Relaxed structures: Fm-3m Cu(100) on Fm-3m ZrO2(111)

5 cells of Cu(100) on 3 of ZrO2(111), with [001] along [10-1]; the film is strained by +4.6% and +0.7% in the plane and −3.7% along its normal. The learned potential PET-MAD placed the film on the substrate, for up to three pairs of terminations. DFT then relaxed up to 6 Å on each side of the interface, with the rest of the substrate held and the rest of the film rigid, and the same atoms of each slab alone.

The interface (Cu35O42Zr21), relaxed in r2SCAN+rVV10:
98
Lattice="3.5926 0 0 -1.7963 9.3339 0 0 0 44.8" pbc="T T F"
O 0.003 2.074 6.816
O 1.799 5.186 6.816
O 0.003 8.297 6.816
Zr 1.795 3.103 7.611
Zr -0.002 6.214 7.611
Zr 1.795 9.326 7.611
O 1.798 1.035 8.351
O 0.002 4.146 8.351
O 1.798 7.258 8.351
O 1.797 3.109 9.758
O 0.001 6.221 9.758
O -1.796 9.332 9.758
Zr 1.792 1.035 10.504
Zr -0.004 4.146 10.504
Zr 1.792 7.257 10.504
O 0.001 2.072 11.233
O 1.797 5.184 11.233
O 0.001 8.295 11.233
O 1.796 1.037 12.703
O 0 4.148 12.703
O 1.796 7.26 12.703
Zr 0 2.074 13.436
Zr 1.796 5.186 13.436
Zr 0 8.297 13.436
O 0 0 14.169
O 1.796 3.111 14.169
O 0 6.223 14.169
O 0 2.074 15.636
O 1.796 5.186 15.636
O 0 8.297 15.636
Zr 0 0 16.369
Zr 1.796 3.111 16.369
Zr 0 6.223 16.369
O 1.796 1.037 17.103
O 0 4.148 17.103
O 1.796 7.26 17.103
O 0 0 18.569
O 1.796 3.111 18.569
O 0 6.223 18.569
Zr 1.796 1.037 19.303
Zr 0 4.148 19.303
Zr 1.796 7.26 19.303
O 0 2.074 20.036
O 1.796 5.186 20.036
O 0 8.297 20.036
O 1.797 1.015 21.49
O -0.005 4.151 21.501
O 1.803 7.283 21.528
Zr -0.013 2.08 22.242
Zr 1.8 5.171 22.232
Zr 0.007 8.314 22.24
O 1.776 3.078 22.948
O 0.014 0.054 23.011
O 0.01 6.209 22.965
O 1.82 5.134 24.388
O 0.023 8.276 24.393
O -0.039 2.171 24.464
Zr 0.02 6.217 25.103
Zr 1.717 3.11 25.174
Zr -1.765 9.315 25.166
O 1.738 1.013 25.848
O 1.855 7.231 25.859
O 0.045 4.253 26.032
Cu 0.972 1.431 27.805
Cu -0.965 7.105 27.832
Cu 2.733 3.317 27.881
Cu 0.858 5.174 27.872
Cu 0.916 8.943 27.982
Cu 0.948 3.305 29.545
Cu -0.927 5.221 29.545
Cu 0.842 7.026 29.546
Cu 2.754 1.492 29.554
Cu -0.895 8.932 29.584
Cu 0.928 1.465 31.278
Cu 2.723 3.344 31.265
Cu 0.892 5.184 31.263
Cu -0.919 7.062 31.277
Cu 0.899 8.927 31.266
Cu 2.701 1.463 32.969
Cu 0.905 3.33 32.969
Cu -0.892 5.197 32.969
Cu 0.905 7.064 32.969
Cu -0.892 8.93 32.969
Cu 0.903 1.464 34.655
Cu 2.7 3.331 34.655
Cu 0.903 5.198 34.655
Cu -0.893 7.064 34.655
Cu 0.903 8.931 34.655
Cu 2.698 1.462 36.375
Cu 0.902 3.329 36.375
Cu -0.894 5.195 36.375
Cu 0.902 7.062 36.375
Cu -0.894 8.929 36.375
Cu 0.901 1.461 38.029
Cu 2.698 3.328 38.029
Cu 0.901 5.195 38.029
Cu -0.895 7.062 38.029
Cu 0.901 8.928 38.029

The strained slab of Fm-3m Cu(100) alone (Cu35), relaxed in r2SCAN+rVV10:
35
Lattice="3.5926 0 0 -1.7963 9.3339 0 0 0 24" pbc="T T F"
Cu 0.918 1.477 6.92
Cu 2.714 3.344 6.92
Cu 0.918 5.21 6.919
Cu -0.878 7.079 6.919
Cu 0.918 8.945 6.92
Cu 2.714 1.478 8.58
Cu 0.918 3.345 8.58
Cu -0.878 5.212 8.579
Cu 0.919 7.078 8.579
Cu -0.878 8.945 8.579
Cu 0.918 1.478 10.295
Cu 2.715 3.345 10.294
Cu 0.919 5.212 10.294
Cu -0.878 7.078 10.294
Cu 0.919 8.945 10.294
Cu 2.715 1.478 12.001
Cu 0.919 3.345 12.001
Cu -0.877 5.211 12.001
Cu 0.919 7.078 12.001
Cu -0.877 8.945 12.001
Cu 0.917 1.479 13.687
Cu 2.714 3.346 13.687
Cu 0.918 5.213 13.687
Cu -0.879 7.079 13.687
Cu 0.918 8.946 13.687
Cu 2.712 1.476 15.407
Cu 0.916 3.343 15.407
Cu -0.88 5.21 15.407
Cu 0.916 7.077 15.407
Cu -0.88 8.944 15.407
Cu 0.915 1.476 17.061
Cu 2.712 3.343 17.061
Cu 0.915 5.21 17.061
Cu -0.881 7.076 17.061
Cu 0.915 8.943 17.061
